Relaxed crystal structures

Ni2SiO4 (Pnma), relaxed in r2SCAN+U+rVV10:
{"group": "Pbnm", "cell": {"a": 4.727, "b": 10.094, "c": 5.9}, "sites": [["Ni", "4a", 0, 0, 0], ["Ni", "4c", 0.9925, 0.2731, 0.25], ["Si", "4c", 0.4268, 0.0944, 0.25], ["O", "4c", 0.7686, 0.0934, 0.25], ["O", "4c", 0.2173, 0.4446, 0.25], ["O", "8d", 0.2738, 0.1633, 0.0295]]}

LiNi4CrO6 (C2/m), relaxed in r2SCAN+U+rVV10:
{"group": "C2/m", "cell": {"a": 5.109, "b": 8.741, "c": 5.095, "beta": 109.91}, "sites": [["Cr", "2a", 0, 0, 0], ["Li", "2d", 0, 0.5, 0.5], ["Ni", "4g", 0, 0.3352, 0], ["Ni", "4h", 0, 0.169, 0.5], ["O", "4i", 0.7636, 0, 0.2408], ["O", "8j", 0.2408, 0.1642, 0.2434]]}

Li3Ni3TaO7 (R3), relaxed in r2SCAN+U+rVV10:
{"group": "R3", "cell": {"a": 7.782, "c": 7.232}, "sites": [["Ta", "3a", 0, 0, 0], ["Li", "9b", 0.4388, 0.1422, -0.0019], ["Ni", "9b", 0.568, 0.8572, 0.0247], ["O", "3a", 0, 0, 0.5084], ["O", "9b", 0.7742, 0.8222, 0.1773], ["O", "9b", 0.2308, 0.1859, 0.8579]]}

LiNi2ScO4 (Cmmm), relaxed in r2SCAN+U+rVV10:
{"group": "Cmmm", "cell": {"a": 8.399, "b": 5.911, "c": 3.024}, "sites": [["Sc", "2a", 0, 0, 0], ["Li", "2b", 0.5, 0, 0], ["Ni", "4f", 0.25, 0.25, 0.5], ["O", "4g", 0.2499, 0, 0], ["O", "4j", 0, 0.2426, 0.5]]}

LiNi4CoO6 (C2/m), relaxed in r2SCAN+rVV10:
{"group": "C2/m", "cell": {"a": 5.049, "b": 8.662, "c": 5.028, "beta": 109.93}, "sites": [["Co", "2a", 0, 0, 0], ["Li", "2d", 0, 0.5, 0.5], ["Ni", "4g", 0, 0.3352, 0], ["Ni", "4h", 0, 0.1675, 0.5], ["O", "4i", 0.7702, 0, 0.2349], ["O", "8j", 0.2366, 0.1613, 0.2404]]}

NaNi2CoO4 (Cmmm), relaxed in r2SCAN+U+rVV10:
{"group": "Cmmm", "cell": {"a": 8.334, "b": 6.004, "c": 2.898}, "sites": [["Co", "2a", 0, 0, 0], ["Na", "2b", 0.5, 0, 0], ["Ni", "4f", 0.25, 0.25, 0.5], ["O", "4g", 0.2307, 0, 0], ["O", "4j", 0, 0.2124, 0.5]]}

KNi2CoO4 (Cmmm), relaxed in r2SCAN+U+rVV10:
{"group": "Cmmm", "cell": {"a": 8.609, "b": 6.317, "c": 2.932}, "sites": [["Co", "2a", 0, 0, 0], ["K", "2b", 0.5, 0, 0], ["Ni", "4f", 0.25, 0.25, 0.5], ["O", "4g", 0.2221, 0, 0], ["O", "4j", 0, 0.1954, 0.5]]}

KNa3Ni8Co4O16 (Cmmm), relaxed in r2SCAN+U+rVV10:
{"group": "Cmmm", "cell": {"a": 8.408, "b": 6.085, "c": 11.64}, "sites": [["K", "2b", 0.5, 0, 0], ["Na", "2c", 0.5, 0, 0.5], ["Na", "4l", 0, 0.5, 0.2532], ["Co", "2a", 0, 0, 0], ["Co", "2d", 0, 0, 0.5], ["Co", "4k", 0, 0, 0.253], ["Ni", "8m", 0.25, 0.25, 0.1276], ["Ni", "8m", 0.25, 0.25, 0.3762], ["O", "4g", 0.222, 0, 0], ["O", "4h", 0.2301, 0, 0.5], ["O", "8o", 0.2309, 0, 0.2514], ["O", "8n", 0, 0.2036, 0.131], ["O", "8n", 0, 0.2123, 0.3768]]}

NaNi2CoO4 (P21/m), relaxed in r2SCAN+U+rVV10:
{"group": "P2_1/m", "cell": {"a": 6.028, "b": 2.9, "c": 8.965, "beta": 111.13}, "sites": [["Co", "2e", 0.1824, 0.25, 0.1248], ["Na", "2e", 0.6778, 0.25, 0.124], ["Ni", "2e", 0.0516, 0.75, 0.372], ["Ni", "2e", 0.5599, 0.75, 0.3757], ["O", "2e", 0.396, 0.75, 0.1372], ["O", "2e", 0.9639, 0.75, 0.113], ["O", "2e", 0.2974, 0.25, 0.3628], ["O", "2e", 0.8119, 0.25, 0.3876]]}
